Relaxed structures from a DFT study of WI2 adsorbed on Si-terminated tetragonal WSi2(112)

They can include metastable forms and reference structures, such as a clean host or a free molecule. Learned potentials proposed many of the starting structures, and made any amorphous part.

A slab (I2Si60W25), relaxed in rev-vdW-DF2 with the first 48 atoms held:
87
Lattice="12.8777 0 0 -3.2607 9.6582 0 0 0 25" pbc="T T F"
Si 3.079 3.092 6
Si 9.518 3.092 6
Si -0.154 6.311 6
Si 6.285 6.311 6
Si 3.051 9.531 6
Si 9.49 9.531 6
Si 5.51 2.3 6.67
Si 11.949 2.3 6.67
Si 2.276 5.519 6.67
Si 8.715 5.519 6.67
Si -0.957 8.739 6.67
Si 5.482 8.739 6.67
W 1.479 1.485 7.322
W 7.918 1.485 7.322
W 4.685 4.705 7.322
W 11.124 4.705 7.322
W 1.451 7.924 7.322
W 7.89 7.924 7.322
Si 3.887 0.671 7.973
Si 10.326 0.671 7.973
Si 0.654 3.89 7.973
Si 7.093 3.89 7.973
Si 3.86 7.109 7.973
Si 10.299 7.109 7.973
Si 3.085 3.098 8.643
Si 9.524 3.098 8.643
Si -0.148 6.317 8.643
Si 6.29 6.317 8.643
Si 3.057 9.537 8.643
Si 9.496 9.537 8.643
W 5.493 2.283 9.294
W 11.932 2.283 9.294
W 2.26 5.503 9.294
W 8.699 5.503 9.294
W -0.973 8.722 9.294
W 5.465 8.722 9.294
Si 1.462 1.468 9.946
Si 7.901 1.468 9.946
Si 4.668 4.688 9.946
Si 11.107 4.688 9.946
Si 1.435 7.907 9.946
Si 7.874 7.907 9.946
Si 3.893 0.676 10.616
Si 10.332 0.676 10.616
Si 0.66 3.896 10.616
Si 7.099 3.896 10.616
Si 3.866 7.115 10.616
Si 10.304 7.115 10.616
W 3.091 3.081 11.26
W 9.511 3.084 11.255
W -0.162 6.303 11.315
W 6.289 6.314 11.286
W 3.044 9.527 11.271
W 9.483 9.546 11.27
Si 5.5 2.302 11.874
Si 11.953 2.289 11.866
Si 2.275 5.497 11.878
Si 8.708 5.514 11.868
Si -0.983 8.745 11.879
Si 5.471 8.739 11.874
Si 11.105 4.682 12.586
Si 7.898 1.45 12.738
Si 1.443 7.909 12.712
Si 1.452 1.462 12.815
Si 4.658 4.668 12.801
Si 7.881 7.896 12.772
W 3.916 0.697 13.183
W 10.35 0.696 13.184
W 0.697 3.904 13.173
W 7.122 3.921 13.188
W 3.873 7.143 13.18
W 10.311 7.141 13.177
Si 3.075 3.067 13.883
Si 9.495 3.056 13.895
Si 6.265 6.274 13.897
Si 3.053 9.486 13.888
Si 9.483 9.498 13.89
Si -0.21 6.228 14.043
Si 5.728 2.212 14.37
Si 11.942 2.385 14.412
Si 2.342 5.544 14.364
Si 8.833 5.489 14.421
Si -0.786 8.673 14.352
Si 5.658 8.686 14.368
W 11.077 4.633 15.096
I -0.832 2.8 17.079
I 9.243 5.595 17.087

A slab (I2Si60W25), relaxed in rev-vdW-DF2 with the first 48 atoms held:
87
Lattice="12.8777 0 0 -3.2607 9.6582 0 0 0 25" pbc="T T F"
Si 3.079 3.092 6
Si 9.518 3.092 6
Si -0.154 6.311 6
Si 6.285 6.311 6
Si 3.051 9.531 6
Si 9.49 9.531 6
Si 5.51 2.3 6.67
Si 11.949 2.3 6.67
Si 2.276 5.519 6.67
Si 8.715 5.519 6.67
Si -0.957 8.739 6.67
Si 5.482 8.739 6.67
W 1.479 1.485 7.322
W 7.918 1.485 7.322
W 4.685 4.705 7.322
W 11.124 4.705 7.322
W 1.451 7.924 7.322
W 7.89 7.924 7.322
Si 3.887 0.671 7.973
Si 10.326 0.671 7.973
Si 0.654 3.89 7.973
Si 7.093 3.89 7.973
Si 3.86 7.109 7.973
Si 10.299 7.109 7.973
Si 3.085 3.098 8.643
Si 9.524 3.098 8.643
Si -0.148 6.317 8.643
Si 6.29 6.317 8.643
Si 3.057 9.537 8.643
Si 9.496 9.537 8.643
W 5.493 2.283 9.294
W 11.932 2.283 9.294
W 2.26 5.503 9.294
W 8.699 5.503 9.294
W -0.973 8.722 9.294
W 5.465 8.722 9.294
Si 1.462 1.468 9.946
Si 7.901 1.468 9.946
Si 4.668 4.688 9.946
Si 11.107 4.688 9.946
Si 1.435 7.907 9.946
Si 7.874 7.907 9.946
Si 3.893 0.676 10.616
Si 10.332 0.676 10.616
Si 0.66 3.896 10.616
Si 7.099 3.896 10.616
Si 3.866 7.115 10.616
Si 10.304 7.115 10.616
W 3.092 3.086 11.265
W 9.513 3.088 11.256
W -0.164 6.304 11.305
W 6.288 6.316 11.281
W 3.045 9.527 11.271
W 9.485 9.542 11.28
Si 5.503 2.294 11.874
Si 11.953 2.289 11.88
Si 2.276 5.502 11.878
Si 8.701 5.519 11.871
Si -0.984 8.741 11.882
Si 5.485 8.732 11.877
Si 11.115 4.673 12.578
Si 7.884 1.464 12.74
Si 1.442 7.91 12.719
Si 1.454 1.466 12.795
Si 4.656 4.684 12.788
Si 7.874 7.901 12.817
W 3.917 0.695 13.184
W 10.348 0.713 13.19
W 0.698 3.909 13.155
W 7.111 3.912 13.177
W 3.878 7.145 13.18
W 10.32 7.116 13.195
Si 3.056 3.091 13.889
Si 9.483 3.078 13.897
Si 6.258 6.302 13.896
Si 3.025 9.522 13.889
Si 9.499 9.509 13.897
Si -0.162 6.244 14.01
Si 5.566 2.357 14.378
Si 11.899 2.433 14.395
Si 8.787 5.473 14.441
Si 2.284 5.621 14.389
Si -0.804 8.684 14.357
Si 5.451 8.89 14.376
W 11.121 4.712 15.12
I 9.052 5.303 17.06
I 0.002 4.888 17.211

A slab (I2Si60W25), relaxed in rev-vdW-DF2 with the first 48 atoms held:
87
Lattice="12.8777 0 0 -3.2607 9.6582 0 0 0 25" pbc="T T F"
Si 3.079 3.092 6
Si 9.518 3.092 6
Si -0.154 6.311 6
Si 6.285 6.311 6
Si 3.051 9.531 6
Si 9.49 9.531 6
Si 5.51 2.3 6.67
Si 11.949 2.3 6.67
Si 2.276 5.519 6.67
Si 8.715 5.519 6.67
Si -0.957 8.739 6.67
Si 5.482 8.739 6.67
W 1.479 1.485 7.322
W 7.918 1.485 7.322
W 4.685 4.705 7.322
W 11.124 4.705 7.322
W 1.451 7.924 7.322
W 7.89 7.924 7.322
Si 3.887 0.671 7.973
Si 10.326 0.671 7.973
Si 0.654 3.89 7.973
Si 7.093 3.89 7.973
Si 3.86 7.109 7.973
Si 10.299 7.109 7.973
Si 3.085 3.098 8.643
Si 9.524 3.098 8.643
Si -0.148 6.317 8.643
Si 6.29 6.317 8.643
Si 3.057 9.537 8.643
Si 9.496 9.537 8.643
W 5.493 2.283 9.294
W 11.932 2.283 9.294
W 2.26 5.503 9.294
W 8.699 5.503 9.294
W -0.973 8.722 9.294
W 5.465 8.722 9.294
Si 1.462 1.468 9.946
Si 7.901 1.468 9.946
Si 4.668 4.688 9.946
Si 11.107 4.688 9.946
Si 1.435 7.907 9.946
Si 7.874 7.907 9.946
Si 3.893 0.676 10.616
Si 10.332 0.676 10.616
Si 0.66 3.896 10.616
Si 7.099 3.896 10.616
Si 3.866 7.115 10.616
Si 10.304 7.115 10.616
W 9.486 9.527 11.246
W 3.072 3.087 11.311
W 9.53 3.094 11.285
W -0.161 6.324 11.281
W 6.277 6.314 11.27
W 3.059 9.522 11.268
Si 5.496 2.287 11.877
Si 11.935 2.297 11.891
Si 2.253 5.516 11.884
Si 8.717 5.515 11.877
Si -0.957 8.726 11.891
Si 5.474 8.737 11.874
Si 1.454 1.46 12.557
Si 4.681 4.685 12.725
Si 7.861 7.89 12.736
Si 7.887 1.464 12.814
Si 11.115 4.68 12.779
Si 1.426 7.908 12.782
W 3.908 0.689 13.182
W 10.356 0.687 13.188
W 0.676 3.898 13.188
W 7.104 3.92 13.161
W 3.891 7.141 13.185
W 10.319 7.145 13.189
Si 9.493 3.085 13.896
Si -0.142 6.288 13.897
Si 6.265 6.271 13.89
Si 3.024 9.522 13.88
Si 9.459 9.504 13.887
Si 3.058 3.017 14.059
Si 12.047 2.254 14.428
Si 2.457 5.459 14.359
Si 8.73 5.597 14.37
Si 5.617 8.709 14.372
Si -1.01 8.854 14.422
Si 5.605 2.321 14.481
W 1.43 1.452 15.128
I 5.725 2.27 16.992
I 1.361 1.374 17.732
